Relaxed structures from a DFT study of CHCHCHCHCO adsorbed on Co(0001)

They can include metastable forms and reference structures, such as a clean host or a free molecule. Learned potentials proposed many of the starting structures, and made any amorphous part.

A slab (C5Co64H4O, net moment 102.1 μB), relaxed in rev-vdW-DF2 with the first 32 atoms held:
74
Lattice="9.913 0 0 -4.9565 8.5849 0 0 0 22.5" pbc="T T F"
Co 0 1.431 6
Co 2.478 1.431 6
Co 4.957 1.431 6
Co 7.435 1.431 6
Co -1.239 3.577 6
Co 1.239 3.577 6
Co 3.717 3.577 6
Co 6.196 3.577 6
Co -2.478 5.723 6
Co 0 5.723 6
Co 2.478 5.723 6
Co 4.957 5.723 6
Co -3.717 7.87 6
Co -1.239 7.87 6
Co 1.239 7.87 6
Co 3.717 7.87 6
Co 1.239 0.715 8.001
Co 3.717 0.715 8.001
Co 6.196 0.715 8.001
Co 8.674 0.715 8.001
Co 0 2.862 8.001
Co 2.478 2.862 8.001
Co 4.957 2.862 8.001
Co 7.435 2.862 8.001
Co -1.239 5.008 8.001
Co 1.239 5.008 8.001
Co 3.717 5.008 8.001
Co 6.196 5.008 8.001
Co -2.478 7.154 8.001
Co 0 7.154 8.001
Co 2.478 7.154 8.001
Co 4.957 7.154 8.001
Co 2.477 1.423 10.035
Co 4.96 1.43 10.031
Co 7.444 1.43 10.029
Co -1.227 3.574 10.046
Co 1.238 3.571 10.033
Co 3.725 3.577 10.027
Co 6.207 3.576 10.031
Co -2.48 5.726 10.049
Co 0.008 5.72 10.031
Co 2.489 5.722 10.028
Co 4.975 5.715 10.033
Co -3.7 7.873 10.048
Co -1.24 7.864 10.033
Co 1.251 7.87 10.027
Co 3.732 7.877 10.025
Co 0.011 1.434 10.065
Co 4.923 7.126 11.946
Co 1.249 0.73 12.041
Co 3.735 0.723 11.957
Co 6.2 0.712 11.967
Co 8.646 0.691 12.036
Co 7.413 2.84 11.959
Co -0.011 2.91 12.034
Co 2.496 2.868 11.952
Co 4.957 2.862 11.971
Co -1.216 5.035 11.981
Co 1.256 5.02 11.958
Co 3.723 4.999 11.965
Co 6.184 4.955 12.045
Co 0.031 7.173 11.956
Co 2.482 7.157 11.968
Co -2.441 7.168 12.057
C -2.574 5.643 13.442
C -0.196 1.281 13.536
H 4.997 7.115 13.716
C -3.929 7.709 13.726
O -0.422 2.505 13.921
H -1.761 5.032 13.928
C 0.891 0.51 14.078
C -2.776 6.903 14.072
H 1.572 0.982 14.797
H -2.072 7.279 14.825

A slab (C5Co64H4O, net moment 102.4 μB), relaxed in rev-vdW-DF2 with the first 32 atoms held:
74
Lattice="9.913 0 0 -4.9565 8.5849 0 0 0 22.5" pbc="T T F"
Co 0 1.431 6
Co 2.478 1.431 6
Co 4.957 1.431 6
Co 7.435 1.431 6
Co -1.239 3.577 6
Co 1.239 3.577 6
Co 3.717 3.577 6
Co 6.196 3.577 6
Co -2.478 5.723 6
Co 0 5.723 6
Co 2.478 5.723 6
Co 4.957 5.723 6
Co -3.717 7.87 6
Co -1.239 7.87 6
Co 1.239 7.87 6
Co 3.717 7.87 6
Co 1.239 0.715 8.001
Co 3.717 0.715 8.001
Co 6.196 0.715 8.001
Co 8.674 0.715 8.001
Co 0 2.862 8.001
Co 2.478 2.862 8.001
Co 4.957 2.862 8.001
Co 7.435 2.862 8.001
Co -1.239 5.008 8.001
Co 1.239 5.008 8.001
Co 3.717 5.008 8.001
Co 6.196 5.008 8.001
Co -2.478 7.154 8.001
Co 0 7.154 8.001
Co 2.478 7.154 8.001
Co 4.957 7.154 8.001
Co -0.001 1.429 10.03
Co 2.476 1.431 10.013
Co 7.421 1.42 10.05
Co -1.24 3.571 10.023
Co 1.243 3.578 10.026
Co 3.725 3.571 10.018
Co 6.203 3.579 10.025
Co -2.467 5.736 10.044
Co 0.004 5.719 10.029
Co 2.48 5.727 10.034
Co 4.966 5.724 10.023
Co -1.234 7.848 10.04
Co 3.72 7.872 10.016
Co 4.972 1.417 10.05
Co -3.697 7.859 10.052
Co 1.237 7.879 10.093
Co 1.213 0.745 11.95
Co 3.704 0.739 11.941
Co 2.488 2.87 11.944
Co 3.757 4.988 11.947
Co 8.681 0.728 11.96
Co -0.01 2.869 11.961
Co 4.965 2.883 11.96
Co 7.434 2.884 11.966
Co -1.258 4.99 11.96
Co 1.258 4.977 11.996
Co 6.203 5.019 11.964
Co 2.545 7.143 12.013
Co 4.963 7.15 11.953
Co 0.018 7.077 12.122
Co -2.507 7.155 12.094
Co 6.221 0.775 12.151
C 1.297 6.417 13.403
C -0.573 8.199 13.493
O -1.862 8.214 13.749
H 1.305 5.377 13.866
C 2.16 7.36 14.036
C 5.333 0.531 14.084
C 6.708 0.165 14.161
H 4.966 1.406 14.631
H 7.382 0.838 14.696
H 2.976 7.024 14.687

A slab (C5Co64H4O, net moment 101.8 μB), relaxed in rev-vdW-DF2 with the first 32 atoms held:
74
Lattice="9.913 0 0 -4.9565 8.5849 0 0 0 22.5" pbc="T T F"
Co 0 1.431 6
Co 2.478 1.431 6
Co 4.957 1.431 6
Co 7.435 1.431 6
Co -1.239 3.577 6
Co 1.239 3.577 6
Co 3.717 3.577 6
Co 6.196 3.577 6
Co -2.478 5.723 6
Co 0 5.723 6
Co 2.478 5.723 6
Co 4.957 5.723 6
Co -3.717 7.87 6
Co -1.239 7.87 6
Co 1.239 7.87 6
Co 3.717 7.87 6
Co 1.239 0.715 8.001
Co 3.717 0.715 8.001
Co 6.196 0.715 8.001
Co 8.674 0.715 8.001
Co 0 2.862 8.001
Co 2.478 2.862 8.001
Co 4.957 2.862 8.001
Co 7.435 2.862 8.001
Co -1.239 5.008 8.001
Co 1.239 5.008 8.001
Co 3.717 5.008 8.001
Co 6.196 5.008 8.001
Co -2.478 7.154 8.001
Co 0 7.154 8.001
Co 2.478 7.154 8.001
Co 4.957 7.154 8.001
Co 0.002 1.429 10.035
Co 2.483 1.427 10.019
Co 7.437 1.432 10.008
Co -1.245 3.574 10.028
Co 1.239 3.582 10.025
Co 3.735 3.566 10.036
Co -2.477 5.721 10.029
Co -0.003 5.737 10.047
Co 2.479 5.715 10.027
Co 4.956 5.723 10.033
Co -3.712 7.869 10.023
Co 1.232 7.856 10.039
Co 3.716 7.876 10.031
Co 4.988 1.433 10.054
Co 6.186 3.562 10.069
Co -1.221 7.868 10.052
Co 1.246 0.72 11.947
Co 8.706 0.721 12.001
Co 3.709 0.772 11.978
Co 0.015 2.88 11.954
Co 2.453 2.881 11.954
Co 7.442 2.898 12.03
Co -1.255 5.002 11.958
Co 1.24 5.008 11.966
Co 3.719 5.017 11.965
Co 6.189 5.03 11.97
Co 2.505 7.116 11.953
Co -2.498 7.162 11.957
Co 4.963 7.16 11.962
Co 6.242 0.623 12.069
Co 4.908 2.904 12.116
Co -0.016 7.125 12.085
C 7.409 1.427 13.376
C 5.053 0.346 13.51
H 8.312 0.959 13.881
C 4.514 1.656 13.901
C 6.873 2.58 14.026
O -0.16 7.796 14.035
C 5.43 2.769 14.085
H 3.583 1.692 14.483
H 7.479 3.169 14.725
H 5.064 3.599 14.696

A slab (C5Co64H4O, net moment 102 μB), relaxed in rev-vdW-DF2 with the first 32 atoms held:
74
Lattice="9.913 0 0 -4.9565 8.5849 0 0 0 22.5" pbc="T T F"
Co 0 1.431 6
Co 2.478 1.431 6
Co 4.957 1.431 6
Co 7.435 1.431 6
Co -1.239 3.577 6
Co 1.239 3.577 6
Co 3.717 3.577 6
Co 6.196 3.577 6
Co -2.478 5.723 6
Co 0 5.723 6
Co 2.478 5.723 6
Co 4.957 5.723 6
Co -3.717 7.87 6
Co -1.239 7.87 6
Co 1.239 7.87 6
Co 3.717 7.87 6
Co 1.239 0.715 8.001
Co 3.717 0.715 8.001
Co 6.196 0.715 8.001
Co 8.674 0.715 8.001
Co 0 2.862 8.001
Co 2.478 2.862 8.001
Co 4.957 2.862 8.001
Co 7.435 2.862 8.001
Co -1.239 5.008 8.001
Co 1.239 5.008 8.001
Co 3.717 5.008 8.001
Co 6.196 5.008 8.001
Co -2.478 7.154 8.001
Co 0 7.154 8.001
Co 2.478 7.154 8.001
Co 4.957 7.154 8.001
Co 0.022 1.424 10.036
Co 2.47 1.421 10.049
Co 4.955 1.422 10.024
Co 7.434 1.422 10.015
Co -1.236 3.573 10.021
Co 1.248 3.583 10.027
Co 3.719 3.577 10.02
Co 6.199 3.577 10.028
Co -2.481 5.722 10.028
Co 0.003 5.723 10.031
Co 4.958 5.725 10.013
Co -1.236 7.87 10.03
Co 1.258 7.857 10.046
Co 2.495 5.739 10.068
Co 3.719 7.845 10.07
Co -3.721 7.875 10.055
Co 8.677 0.771 11.946
Co 4.953 2.825 11.946
Co 0.002 2.904 11.947
Co 7.429 2.869 11.944
Co 3.71 0.711 11.973
Co 6.18 0.721 11.954
Co 2.477 2.866 11.956
Co 3.696 4.948 12.012
Co -1.238 5.008 11.958
Co 1.222 5.016 11.969
Co 6.216 4.973 11.991
Co -2.446 7.159 11.962
Co -0.016 7.153 11.965
Co 1.251 0.719 12.089
Co 5.029 7.141 12.119
Co 2.405 7.164 12.149
C 4.954 5.688 13.375
C 4.308 8.192 13.485
O -0.054 0.751 13.752
H 5.864 5.17 13.832
C 3.717 5.391 14.024
C 3.038 7.801 14.066
C 2.698 6.422 14.152
H 2.45 8.549 14.608
H 3.624 4.516 14.678
H 1.783 6.158 14.688

A slab (C5Co64H4O, net moment 101.9 μB), relaxed in rev-vdW-DF2 with the first 32 atoms held:
74
Lattice="9.913 0 0 -4.9565 8.5849 0 0 0 22.5" pbc="T T F"
Co 0 1.431 6
Co 2.478 1.431 6
Co 4.957 1.431 6
Co 7.435 1.431 6
Co -1.239 3.577 6
Co 1.239 3.577 6
Co 3.717 3.577 6
Co 6.196 3.577 6
Co -2.478 5.723 6
Co 0 5.723 6
Co 2.478 5.723 6
Co 4.957 5.723 6
Co -3.717 7.87 6
Co -1.239 7.87 6
Co 1.239 7.87 6
Co 3.717 7.87 6
Co 1.239 0.715 8.001
Co 3.717 0.715 8.001
Co 6.196 0.715 8.001
Co 8.674 0.715 8.001
Co 0 2.862 8.001
Co 2.478 2.862 8.001
Co 4.957 2.862 8.001
Co 7.435 2.862 8.001
Co -1.239 5.008 8.001
Co 1.239 5.008 8.001
Co 3.717 5.008 8.001
Co 6.196 5.008 8.001
Co -2.478 7.154 8.001
Co 0 7.154 8.001
Co 2.478 7.154 8.001
Co 4.957 7.154 8.001
Co -0.002 1.424 10.029
Co 2.48 1.428 10.028
Co 4.959 1.428 10.031
Co 7.438 1.423 10.027
Co -1.236 3.573 10.029
Co 1.239 3.57 10.002
Co 3.72 3.57 10.014
Co 6.198 3.574 10.015
Co -2.476 5.718 10.045
Co 0.011 5.727 10.049
Co 2.475 5.721 10.039
Co -3.72 7.868 10.046
Co -1.231 7.865 10.046
Co 3.717 7.853 10.05
Co 4.976 5.721 10.052
Co 1.24 7.856 10.052
Co 3.728 4.98 11.949
Co 6.198 0.748 11.96
Co 8.671 0.75 11.964
Co 1.24 0.759 11.964
Co 3.711 0.751 11.963
Co 0.019 2.871 11.959
Co 2.474 2.882 11.956
Co 4.972 2.881 11.956
Co 7.437 2.873 11.964
Co -1.218 4.974 11.97
Co 1.245 4.989 12.022
Co 6.244 4.998 12.049
Co -2.491 7.172 11.987
Co -0.049 7.185 12.031
Co 2.473 7.179 12.038
Co 4.965 7.197 12.051
C 1.245 6.179 13.532
C 6.201 6.316 13.469
H 3.752 5.019 13.714
C 3.727 6.173 13.716
O 0.066 6.577 13.918
H -2.789 6.726 13.966
C 2.453 6.745 14.07
C 4.998 6.768 14.076
H 2.384 7.562 14.798
H 5.012 7.568 14.829
